Relaxed structures from a DFT study of Mn on Si's site in SiC (F-43m)

They can include metastable forms and reference structures, such as a clean host or a free molecule. Learned potentials proposed many of the starting structures, and made any amorphous part.

A periodic cell (C128MnSi127, charge +1, net moment 2 μB), relaxed in HSE06:
256
Lattice="-8.6976 8.6976 8.6976 8.6976 -8.6976 8.6976 8.6976 8.6976 -8.6976" pbc="T T T"
C 7.61 7.61 -7.61
Si 8.696 6.525 -6.523
Si 6.523 8.698 -6.523
C 7.609 5.438 -5.434
C 5.435 7.611 -5.435
Si 10.869 6.522 -4.351
Si 4.351 8.702 -4.351
Si 4.346 4.352 -4.346
Si 8.693 4.352 -4.346
Si 6.522 6.526 -4.347
C 3.259 3.263 -3.26
C 7.609 3.263 -3.259
C 5.434 5.438 -3.26
C 9.784 5.435 -3.262
C 3.26 7.611 -3.26
C 7.61 7.611 -3.261
C 5.437 9.786 -3.263
C 3.263 11.961 -3.263
Si 4.346 2.175 -2.172
Si 8.696 2.175 -2.172
Si 2.172 4.347 -2.172
Si 10.869 4.347 -2.175
Si 6.522 4.351 -2.172
Si 4.35 6.525 -2.173
Si 8.696 6.523 -2.174
Si 2.188 8.721 -2.188
Si 6.525 8.699 -2.175
Si 4.357 10.878 -2.18
Si 2.18 13.056 -2.18
C 3.261 1.087 -1.087
C 7.61 1.087 -1.087
C 11.958 1.087 -1.087
C 1.086 3.261 -1.087
C 5.435 3.263 -1.087
C 9.784 3.261 -1.087
C 14.132 3.26 -1.088
C 3.26 5.437 -1.087
C 7.61 5.436 -1.087
C 11.957 5.434 -1.088
C 1.101 7.596 -1.101
C 5.436 7.611 -1.087
C 3.267 9.788 -1.09
C 1.09 11.966 -1.09
Si -0.001 0 0
Si 4.348 0 0
Si 8.697 0 0
Si 13.046 0 0
Si 2.174 2.172 0.001
Si 6.523 2.174 0.001
Si 10.871 2.174 0
Si 15.22 2.172 -0.001
Si -0.001 4.342 0
Si 4.351 4.346 0.004
Si 8.697 4.349 0
Si 13.043 4.346 -0.004
Si 2.188 6.51 0.024
Si 6.525 6.523 0.001
Si 10.869 6.523 -0.001
Mn -0.001 8.698 0
Si 4.355 8.698 0
Si 2.188 10.886 -0.023
Si -0.001 13.053 0
C 3.261 -1.087 1.087
C 7.61 -1.087 1.087
C 11.958 -1.087 1.087
C 1.087 1.087 1.088
C 5.436 1.087 1.087
C 9.785 1.087 1.087
C 14.134 1.087 1.087
C -1.087 3.261 1.087
C 3.263 3.26 1.088
C 7.61 3.261 1.087
C 11.96 3.263 1.087
C 1.09 5.43 1.09
C 5.437 5.434 1.088
C 9.784 5.436 1.087
C -1.102 7.596 1.102
C 3.267 7.607 1.09
C 7.61 7.61 1.088
C 1.101 9.799 1.102
C 5.436 9.784 1.087
C -1.091 11.966 1.09
C 3.26 11.958 1.087
C 1.086 14.134 1.087
Si 13.044 -2.172 2.176
Si 2.174 -0.001 2.175
Si 6.522 -0.001 2.173
Si 10.872 0.001 2.173
Si 0 2.172 2.175
Si 4.35 2.172 2.176
Si 8.698 2.175 2.173
Si 13.048 2.175 2.172
Si -2.173 4.347 2.173
Si 2.18 4.34 2.18
Si 6.525 4.347 2.176
Si 10.872 4.351 2.172
Si 0.023 6.51 2.188
Si 4.357 6.517 2.18
Si 8.698 6.523 2.175
Si -2.189 8.721 2.188
Si 2.188 8.674 2.188
Si 6.525 8.697 2.175
Si -0.024 10.886 2.188
Si 4.35 10.87 2.173
Si 2.172 13.049 2.173
Si -2.181 13.056 2.181
C 11.957 -3.26 3.264
C 1.086 -1.087 3.261
C 5.434 -1.088 3.26
C 9.784 -1.087 3.262
C -1.087 1.087 3.261
C 3.262 1.087 3.263
C 7.61 1.087 3.262
C 11.96 1.088 3.26
C -3.261 3.263 3.26
C 1.088 3.26 3.263
C 5.437 3.26 3.264
C 9.785 3.263 3.26
C -1.087 5.437 3.26
C 3.263 5.434 3.264
C 7.61 5.435 3.263
C -3.261 7.611 3.261
C 1.09 7.607 3.268
C 5.437 7.609 3.263
C -1.091 9.788 3.268
C 3.26 9.784 3.26
C -3.264 11.961 3.264
C 1.086 11.958 3.26
C 5.434 11.958 3.26
C 3.259 14.132 3.26
Si 6.517 -2.18 4.34
Si 10.87 -2.173 4.347
Si -0.001 0 4.349
Si 4.345 -0.004 4.346
Si 8.697 0 4.342
Si -2.173 2.175 4.347
Si 6.524 2.173 4.347
Si 10.877 2.18 4.34
Si -4.347 4.352 4.346
Si 8.701 4.352 4.346
Si 6.522 10.87 4.347
Si 4.346 13.044 4.346
Si 2.175 2.172 4.351
Si 0.004 4.346 4.352
Si 4.351 4.346 4.352
Si -2.173 6.525 4.351
Si 2.18 6.517 4.358
Si 6.525 6.522 4.351
Si -4.352 8.702 4.352
Si -0.001 8.698 4.356
Si 4.351 8.694 4.352
Si -2.181 10.878 4.358
Si 2.172 10.87 4.351
C 5.434 -3.264 5.434
C 9.784 -3.26 5.438
C 3.259 -1.088 5.435
C 7.607 -1.09 5.43
C 1.087 1.087 5.437
C 5.437 1.087 5.438
C 9.787 1.09 5.43
C -1.087 3.263 5.435
C 3.263 3.26 5.438
C 7.61 3.26 5.438
C -3.261 5.438 5.435
C 1.088 5.434 5.438
C 5.437 5.434 5.438
C 9.785 5.438 5.435
C -5.436 7.611 5.435
C -1.087 7.611 5.436
C 3.263 7.609 5.438
C 7.61 7.61 5.437
C -3.264 9.786 5.438
C 1.086 9.784 5.436
C 5.435 9.785 5.435
C 3.259 11.958 5.434
Si 6.517 -4.358 6.518
Si 4.339 -2.18 6.518
Si 8.674 -2.188 6.51
Si 2.172 -0.001 6.523
Si 6.509 -0.023 6.51
Si 0 2.174 6.524
Si 4.346 2.173 6.525
Si 8.721 2.188 6.51
Si 2.175 4.347 6.526
Si -2.173 4.351 6.523
Si 6.524 4.351 6.525
Si -4.347 6.526 6.523
Si 0 6.523 6.526
Si 4.35 6.522 6.526
Si 8.698 6.525 6.523
Si -6.524 8.698 6.524
Si -2.175 8.699 6.526
Si 2.174 8.697 6.526
Si 6.523 8.697 6.524
Si 4.346 10.87 6.523
C 7.61 -7.61 7.61
C 7.607 -3.268 7.608
C 1.087 -1.087 7.61
C 5.429 -1.09 7.608
C -1.088 1.087 7.61
C 3.261 1.087 7.611
C 7.596 1.101 7.597
C -3.26 3.263 7.61
C 1.087 3.261 7.611
C 5.437 3.26 7.611
C -5.435 5.438 7.61
C -1.087 5.436 7.611
C 3.262 5.435 7.611
C 7.61 5.436 7.611
C -7.611 7.61 7.61
C -3.262 7.611 7.611
C 1.087 7.61 7.611
C 5.436 7.61 7.611
Si 6.509 -2.188 8.674
Si -0.001 0 8.698
Si 4.341 0 8.698
Si -2.173 2.175 8.697
Si 2.172 2.175 8.699
Si 6.509 2.188 8.721
Si -0.001 4.349 8.698
Si -4.347 4.352 8.694
Si 4.345 4.352 8.702
Si -6.523 6.525 8.697
Si -2.175 6.523 8.697
Si 2.174 6.523 8.699
Si 6.522 6.525 8.699
C 5.437 -3.26 9.785
C 3.261 -1.087 9.785
C 1.087 1.087 9.785
C 5.429 1.09 9.788
C -1.088 3.261 9.785
C 3.259 3.263 9.786
C -3.263 5.435 9.785
C 1.086 5.436 9.785
C 5.434 5.438 9.786
Si 4.346 -2.173 10.871
Si 2.172 0.001 10.873
Si -0.001 2.174 10.872
Si 4.339 2.18 10.878
Si -2.176 4.347 10.87
Si 2.171 4.351 10.873
Si -4.351 6.522 10.87
Si -0.001 6.523 10.87
C 3.263 -3.26 11.958
C 1.087 -1.087 11.959
C -1.088 1.087 11.959
C 3.259 1.088 11.961
C 1.086 3.263 11.96
C -1.089 5.434 11.958
Si 2.175 -2.172 13.045
Si -0.001 0 13.047
Si 2.171 2.175 13.049
Si -0.005 4.346 13.044
C 1.086 1.087 14.134
C -1.089 3.26 14.132
Si -0.001 2.172 15.221

A periodic cell (C128MnSi127, net moment 3 μB), relaxed in HSE06:
256
Lattice="-8.6976 8.6976 8.6976 8.6976 -8.6976 8.6976 8.6976 8.6976 -8.6976" pbc="T T T"
Si 6.533 8.7 -6.534
C 5.442 7.608 -5.442
C 9.781 7.605 -5.443
Si 6.527 6.519 -4.352
Si 10.87 6.521 -4.352
Si 4.354 8.698 -4.354
Si 4.349 4.349 -4.349
C 3.261 3.265 -3.261
C 7.61 3.256 -3.257
C 11.96 3.261 -3.26
C 5.437 5.436 -3.263
C 9.785 5.434 -3.262
C 3.266 7.612 -3.266
C 7.612 7.61 -3.266
C 5.439 9.784 -3.265
C 3.263 11.955 -3.264
Si 4.345 2.176 -2.173
Si 8.698 2.171 -2.171
Si 13.049 2.178 -2.17
Si 6.524 4.348 -2.175
Si 10.872 4.349 -2.174
Si 2.179 4.364 -2.179
Si 4.353 6.527 -2.177
Si 8.698 6.523 -2.177
Si 2.177 8.698 -2.177
Si 6.526 8.698 -2.177
Si 4.352 10.869 -2.176
Si 2.175 13.038 -2.176
C 3.254 1.093 -1.083
C 7.609 1.086 -1.085
C 11.964 1.087 -1.085
C 1.092 3.288 -1.092
C 5.435 3.264 -1.087
C 9.786 3.261 -1.086
C 3.266 5.445 -1.089
C 7.611 5.436 -1.088
C 1.088 7.613 -1.089
C 5.44 7.612 -1.089
C 9.782 7.611 -1.089
C 3.265 9.782 -1.088
C 1.089 11.95 -1.089
C 3.271 14.116 -1.086
C 1.111 16.223 -1.111
Mn 0 0 0
Si 4.341 0 0
Si 8.697 0 0
Si 13.053 0 0
Si 2.177 2.206 -0.008
Si 6.52 2.175 0
Si 10.874 2.175 0
Si 8.697 4.349 0
Si 0 4.364 0
Si 4.355 4.359 -0.001
Si 2.177 6.528 0
Si 6.527 6.526 0
Si 0 8.698 0
Si 4.353 8.698 0
Si 2.177 10.867 0
Si 0 13.031 0
Si 4.355 13.036 0.002
Si 2.177 15.189 0.008
C 7.609 -1.087 1.085
C 5.431 1.087 1.085
C 9.786 1.086 1.085
C 14.141 1.093 1.083
C 1.111 1.172 1.111
C -1.092 3.288 1.092
C 3.271 3.279 1.086
C 7.609 3.261 1.086
C 11.96 3.264 1.087
C 1.089 5.445 1.089
C 5.441 5.442 1.088
C 9.784 5.436 1.088
C -1.089 7.613 1.089
C 3.265 7.613 1.089
C 7.612 7.611 1.089
C 1.088 9.782 1.089
C 5.44 9.783 1.089
C -1.089 11.95 1.089
C 3.266 11.95 1.089
C 1.092 14.107 1.092
C -1.111 16.222 1.111
Si 8.698 -2.172 2.171
Si 2.164 -0.003 2.164
Si 6.52 0 2.171
Si 10.875 0 2.171
Si -0.008 2.206 2.178
Si 4.345 2.178 2.17
Si 8.697 2.171 2.171
Si 13.049 2.176 2.173
Si 6.523 4.349 2.174
Si 10.871 4.348 2.175
Si -2.179 4.364 2.179
Si 2.175 4.357 2.176
Si 0 6.528 2.177
Si 4.352 6.526 2.176
Si 8.697 6.523 2.177
Si -2.178 8.698 2.177
Si 2.177 8.697 2.177
Si 6.526 8.697 2.178
Si 0 10.867 2.177
Si 4.353 10.868 2.177
Si -2.176 13.038 2.176
Si 2.179 13.031 2.179
Si 0.008 15.189 2.178
C 7.61 -3.256 3.257
C 11.961 -3.261 3.26
C 5.432 -1.087 3.258
C 9.786 -1.085 3.257
C -1.084 1.093 3.254
C 3.255 1.089 3.255
C 7.608 1.085 3.257
C 11.963 1.087 3.258
C -3.261 3.265 3.261
C 1.085 3.279 3.271
C 5.434 3.261 3.26
C 9.785 3.256 3.257
C -1.089 5.445 3.267
C 3.263 5.441 3.264
C 7.61 5.434 3.263
C -3.266 7.612 3.266
C 1.088 7.613 3.265
C 5.439 7.611 3.265
C 9.783 7.61 3.266
C -1.089 9.782 3.265
C 3.266 9.783 3.266
C -3.264 11.954 3.264
C 1.089 11.95 3.267
C -1.086 14.116 3.271
C 3.261 14.13 3.261
Si 4.349 -4.349 4.35
Si 8.699 -4.339 4.343
Si 6.521 -2.172 4.346
Si 10.874 -2.17 4.344
Si 0 0 4.342
Si 4.343 -0.001 4.344
Si 8.697 0 4.345
Si -2.173 2.176 4.346
Si 2.17 2.178 4.346
Si 6.52 2.17 4.344
Si 10.874 2.171 4.346
Si -4.35 4.349 4.35
Si 4.348 4.348 4.348
Si 8.696 4.338 4.343
Si -0.002 4.359 4.355
Si -2.178 6.527 4.354
Si 2.176 6.526 4.352
Si 6.524 6.521 4.352
Si 10.867 6.519 4.352
Si -4.354 8.698 4.354
Si 0 8.697 4.353
Si 4.353 8.697 4.354
Si -2.177 10.869 4.352
Si 2.177 10.868 4.354
Si 0.001 13.036 4.355
C 7.611 -5.418 5.426
C 5.434 -3.257 5.434
C 9.786 -3.253 5.431
C 3.258 -1.087 5.432
C 7.609 -1.085 5.433
C 1.085 1.087 5.431
C 5.431 1.085 5.432
C 9.786 1.085 5.433
C -1.088 3.264 5.435
C 3.26 3.261 5.435
C 7.608 3.252 5.431
C -3.264 5.436 5.438
C 1.087 5.442 5.441
C 5.436 5.432 5.437
C 9.783 5.418 5.427
C -5.443 7.608 5.443
C -1.089 7.612 5.441
C 3.265 7.611 5.44
C 7.614 7.605 5.444
C -3.266 9.784 5.44
C 1.089 9.783 5.441
C 5.442 9.787 5.442
Si 8.705 -6.492 6.52
Si 6.522 -4.341 6.522
Si 4.345 -2.172 6.521
Si 8.697 -2.169 6.52
Si 2.171 0 6.52
Si 6.52 0 6.521
Si -0.001 2.175 6.521
Si 4.344 2.17 6.521
Si 8.697 2.169 6.52
Si -2.175 4.348 6.524
Si 2.173 4.349 6.523
Si 6.518 4.334 6.519
Si -4.352 6.519 6.528
Si -0.001 6.526 6.527
Si 4.351 6.521 6.525
Si 8.689 6.492 6.52
Si -6.534 8.7 6.534
Si -2.178 8.698 6.527
Si 2.177 8.697 6.527
Si 6.533 8.695 6.534
C 7.586 -7.525 7.586
C 5.426 -5.418 7.612
C 3.256 -3.256 7.61
C 7.608 -3.253 7.609
C 5.432 -1.085 7.609
C -1.085 1.086 7.609
C 3.257 1.085 7.609
C 7.609 1.085 7.609
C -3.257 3.256 7.61
C 1.086 3.261 7.609
C 5.431 3.252 7.609
C -1.089 5.436 7.611
C 3.262 5.434 7.61
C 7.605 5.409 7.606
C -3.267 7.61 7.612
C 1.088 7.611 7.613
C 5.443 7.605 7.614
Si 6.52 -6.492 8.706
Si 4.342 -4.339 8.699
Si 2.17 -2.172 8.698
Si 6.52 -2.169 8.698
Si 0 0 8.698
Si 4.344 0 8.698
Si -2.171 2.171 8.698
Si 2.17 2.171 8.697
Si 6.52 2.169 8.698
Si 0 4.349 8.698
Si 4.342 4.338 8.696
Si -2.177 6.523 8.698
Si 2.176 6.523 8.697
Si 6.519 6.492 8.69
C 5.431 -3.253 9.787
C 3.257 -1.085 9.787
C 1.084 1.086 9.786
C 5.432 1.085 9.786
C -1.087 3.261 9.786
C 3.256 3.255 9.785
C -3.263 5.434 9.785
C 1.088 5.436 9.784
C 5.426 5.418 9.784
C -5.444 7.605 9.781
C 3.266 7.61 9.783
Si 4.344 -2.17 10.875
Si 2.171 0 10.875
Si 0 2.175 10.875
Si 4.345 2.171 10.874
Si -2.174 4.349 10.872
Si 2.174 4.348 10.871
Si -4.352 6.521 10.871
Si 4.351 6.519 10.868
C 3.26 -3.261 11.961
C -1.086 1.087 11.964
C 3.257 1.087 11.963
C -3.26 3.261 11.961
C 1.087 3.264 11.96
Si -2.17 2.178 13.05
Si 2.173 2.176 13.05
Si 0 0 13.054
C 1.083 1.093 14.141

A periodic cell (C128MnSi127, charge -1, net moment 4 μB), relaxed in HSE06:
256
Lattice="-8.6976 8.6976 8.6976 8.6976 -8.6976 8.6976 8.6976 8.6976 -8.6976" pbc="T T T"
Si 8.696 6.524 -6.523
Si 6.523 8.698 -6.523
C 7.61 5.44 -5.434
C 5.437 7.612 -5.435
C 7.609 9.784 -5.435
C 5.435 11.956 -5.434
Si 4.351 4.353 -4.348
Si 8.695 4.352 -4.342
Si 6.523 6.524 -4.346
Si 4.349 8.698 -4.349
C 3.264 3.263 -3.26
C 11.957 3.262 -3.262
C 5.434 5.443 -3.256
C 9.786 5.441 -3.258
C 3.263 7.612 -3.264
C 7.611 7.612 -3.258
C 5.435 9.784 -3.258
C 3.259 11.955 -3.258
C 7.607 3.29 -3.233
Si 4.351 2.176 -2.171
Si 8.695 2.181 -2.172
Si 2.175 4.348 -2.176
Si 6.523 4.363 -2.16
Si 10.873 4.351 -2.173
Si 4.346 6.526 -2.172
Si 8.701 6.527 -2.169
Si 6.523 8.698 -2.17
Si 4.345 10.869 -2.169
Si 2.173 13.045 -2.173
C 3.261 1.088 -1.083
C 7.61 1.09 -1.083
C 11.96 1.086 -1.084
C 1.089 3.258 -1.09
C 5.434 3.268 -1.081
C 9.786 3.265 -1.083
C 14.132 3.256 -1.092
C 3.26 5.437 -1.087
C 7.611 5.448 -1.075
C 5.433 7.613 -1.083
C 3.255 9.784 -1.084
C 5.435 11.948 -1.075
C 3.259 14.131 -1.083
Si -0.001 0 0
Si 4.349 0 0
Si 8.696 0.001 0
Si 13.047 0.001 0
Si 2.174 2.174 0
Si 6.523 2.178 0.001
Si 10.872 2.175 0.001
Si 4.346 4.351 0.003
Si 8.701 4.355 0.003
Si 2.166 6.523 -0.001
Si 6.523 6.53 0.007
Si 4.341 8.698 0.004
Si 2.159 10.868 0.005
Si 6.523 10.866 0.007
Si 4.345 13.041 0.003
C 3.262 -1.086 1.088
C 7.609 -1.087 1.088
C 11.959 -1.086 1.088
C 16.306 -1.086 1.087
C 1.086 1.087 1.088
C 5.437 1.088 1.088
C 9.784 1.087 1.088
C 14.134 1.087 1.087
C 3.263 3.26 1.089
C 7.611 3.266 1.089
C 11.959 3.259 1.087
C 1.092 5.424 1.086
C 5.433 5.441 1.09
C 9.791 5.44 1.088
C 3.252 7.612 1.089
C 7.613 7.614 1.091
C 1.066 9.784 1.089
C 5.433 9.782 1.091
C 3.255 11.957 1.088
C 1.087 14.138 1.087
Si 4.349 -2.174 2.175
Si 8.696 -2.174 2.174
Si 13.047 -2.174 2.174
Si 2.174 0 2.175
Si 6.523 0 2.175
Si 10.872 0 2.175
Si -0.001 2.175 2.174
Si 4.349 2.175 2.175
Si 8.696 2.175 2.175
Si 13.047 2.175 2.175
Si -2.175 4.348 2.175
Si 2.173 4.347 2.173
Si 10.873 4.347 2.176
Si 6.523 4.353 2.175
Si -0.021 6.516 2.163
Si 4.341 6.527 2.174
Si 8.705 6.527 2.175
Mn -2.175 8.698 2.175
Si 2.153 8.698 2.175
Si 6.523 8.698 2.175
Si -0.021 10.88 2.187
Si 4.341 10.869 2.175
Si -2.175 13.048 2.175
Si 2.173 13.05 2.176
C 3.263 -3.259 3.26
C 11.959 -3.258 3.262
C 1.086 -1.086 3.261
C 5.437 -1.087 3.261
C 9.784 -1.086 3.261
C 3.262 1.087 3.261
C 7.609 1.088 3.261
C 11.959 1.087 3.261
C 1.087 3.259 3.262
C 5.435 3.266 3.261
C 9.783 3.26 3.26
C -1.089 5.423 3.268
C 3.255 5.44 3.261
C 7.613 5.441 3.259
C 11.954 5.424 3.263
C 1.066 7.612 3.26
C 5.433 7.614 3.259
C 3.252 9.784 3.26
C -3.261 11.973 3.268
C 1.092 11.972 3.263
C 5.433 11.955 3.259
C -3.297 7.519 3.354
C -1.053 9.877 3.353
Si 2.174 -2.173 4.349
Si 6.523 -2.177 4.348
Si 10.872 -2.174 4.348
Si -0.001 0.001 4.349
Si 4.349 0.001 4.349
Si 8.696 0 4.349
Si 2.174 2.175 4.348
Si 6.522 2.178 4.348
Si 10.871 2.174 4.349
Si -0.003 4.346 4.35
Si 4.345 4.355 4.346
Si 8.699 4.351 4.347
Si 2.159 6.529 4.344
Si 6.523 6.53 4.343
Si 4.341 8.698 4.346
Si 2.166 10.873 4.35
Si 6.523 10.866 4.343
Si 4.346 13.045 4.347
Si -2.175 2.174 4.352
Si -4.347 4.347 4.356
Si -2.179 6.503 4.37
Si -4.329 8.686 4.357
Si -0.021 8.71 4.357
Si -2.171 10.893 4.37
C 5.434 -3.267 5.43
C 9.786 -3.264 5.432
C 3.261 -1.087 5.433
C 7.61 -1.089 5.433
C 1.085 1.086 5.434
C 5.435 1.09 5.433
C 9.785 1.088 5.433
C -1.086 3.256 5.442
C 3.259 3.265 5.432
C 7.611 3.268 5.43
C 1.083 5.435 5.438
C 5.435 5.448 5.425
C 9.786 5.437 5.436
C -5.442 7.61 5.449
C -1.089 7.604 5.45
C 3.255 7.612 5.433
C 7.613 7.613 5.432
C -3.261 9.792 5.45
C 1.092 9.786 5.449
C 5.433 9.783 5.432
C -3.259 5.408 5.464
Si 6.523 -4.362 6.51
Si 4.351 -2.175 6.52
Si 8.695 -2.18 6.521
Si 2.175 0.002 6.521
Si 6.523 0 6.522
Si 10.87 -0.001 6.521
Si 0.002 2.172 6.526
Si 4.35 2.181 6.521
Si 8.695 2.176 6.52
Si -2.175 4.335 6.537
Si 2.173 4.351 6.522
Si 6.522 4.363 6.51
Si -4.347 6.517 6.526
Si -0.003 6.523 6.527
Si 4.345 6.527 6.518
Si 8.699 6.526 6.521
Si -6.523 8.697 6.526
Si -2.175 8.698 6.525
Si 2.173 8.7 6.526
Si 6.523 8.698 6.519
Si 4.346 10.87 6.521
C 3.264 -3.262 7.609
C 7.607 -3.289 7.583
C 1.093 -1.086 7.614
C 5.437 -1.093 7.597
C 9.79 -1.088 7.598
C -1.085 1.085 7.615
C 3.256 1.089 7.598
C 7.609 1.094 7.597
C 1.088 3.262 7.611
C 5.439 3.29 7.582
C 9.781 3.263 7.609
C -1.086 5.431 7.617
C 3.259 5.441 7.608
C 7.611 5.443 7.605
C -7.612 7.612 7.613
C -3.262 7.609 7.614
C 1.087 7.61 7.614
C 5.435 7.612 7.607
Si 6.523 -6.523 8.695
Si 4.351 -4.352 8.697
Si 8.695 -4.351 8.691
Si 2.189 -2.169 8.703
Si 6.527 -2.195 8.677
Si 0.007 0.001 8.701
Si 4.369 0.013 8.69
Si 8.677 -0.012 8.69
Si 2.182 2.176 8.697
Si 6.519 2.196 8.677
Si 0.002 4.347 8.7
Si 4.35 4.352 8.691
Si 8.695 4.353 8.697
Si -6.524 6.524 8.699
Si -2.175 6.521 8.698
Si 2.174 6.524 8.698
Si 6.522 6.524 8.695
C 7.645 -1.178 9.694
C 5.401 1.179 9.693
C 7.61 -5.439 9.783
C 5.437 -3.275 9.779
C 3.282 -1.085 9.787
C 1.096 1.086 9.786
C -1.085 3.258 9.788
C 3.256 3.275 9.784
C 7.609 3.276 9.779
C -3.263 5.433 9.786
C 1.085 5.439 9.787
C 5.435 5.44 9.783
Si 4.369 -2.182 10.884
Si 2.195 0 10.872
Si 0.007 2.171 10.872
Si 4.369 2.182 10.86
Si -2.175 4.345 10.872
Si 2.175 4.352 10.871
C 1.096 -1.085 11.958
C -1.085 1.084 11.956
C 3.282 1.086 11.958
C 1.093 3.259 11.959
C -1.087 5.433 11.958
Si 2.182 -2.175 13.048
Si 0.007 0 13.043
Si 2.189 2.17 13.042
Si 0.003 4.344 13.044
C 1.093 1.087 14.131
C -1.087 3.25 14.122
Si 0.003 2.172 15.216
C -1.087 1.086 16.305
